Relaxed crystal structures

Mg4Rh7Ge6 (Im-3m), relaxed in r2SCAN:
{"group": "Im-3m", "cell": {"a": 8.073}, "sites": [["Mg", "8c", 0.25, 0.25, 0.25], ["Rh", "2a", 0, 0, 0], ["Rh", "12d", 0.25, 0, 0.5], ["Ge", "12e", 0.3135, 0, 0]]}

CaRhSi3 (I4mm), relaxed in PBEsol:
{"group": "I4mm", "cell": {"a": 4.127, "c": 9.913}, "sites": [["Ca", "2a", 0, 0, 0], ["Rh", "2a", 0, 0, 0.3532], ["Si", "2a", 0, 0, 0.5899], ["Si", "4b", 0, 0.5, 0.2403]]}

Sr2CaRh (Cmcm), relaxed in r2SCAN:
{"group": "Cmcm", "cell": {"a": 4.138, "b": 13.587, "c": 10.018}, "sites": [["Sr", "8f", 0, 0.1474, 0.0718], ["Ca", "4c", 0, 0.4022, 0.25], ["Rh", "4c", 0, 0.7615, 0.25]]}

Sr2CaRh (Pnma), relaxed in r2SCAN:
{"group": "Pnma", "cell": {"a": 7.867, "b": 10.058, "c": 6.976}, "sites": [["Sr", "8d", 0.1659, 0.0711, 0.3264], ["Ca", "4c", 0.0574, 0.25, 0.8343], ["Rh", "4c", 0.8752, 0.25, 0.4827]]}

Mg2RhGe (F-43m), relaxed in r2SCAN:
{"group": "F-43m", "cell": {"a": 6.301}, "sites": [["Ge", "4a", 0, 0, 0], ["Mg", "4b", 0.5, 0.5, 0.5], ["Rh", "4c", 0.25, 0.25, 0.25], ["Mg", "4d", 0.75, 0.75, 0.75]]}

Mg2RhAs (F-43m), relaxed in r2SCAN:
{"group": "F-43m", "cell": {"a": 6.355}, "sites": [["As", "4a", 0, 0, 0], ["Mg", "4b", 0.5, 0.5, 0.5], ["Rh", "4c", 0.25, 0.25, 0.25], ["Mg", "4d", 0.75, 0.75, 0.75]]}
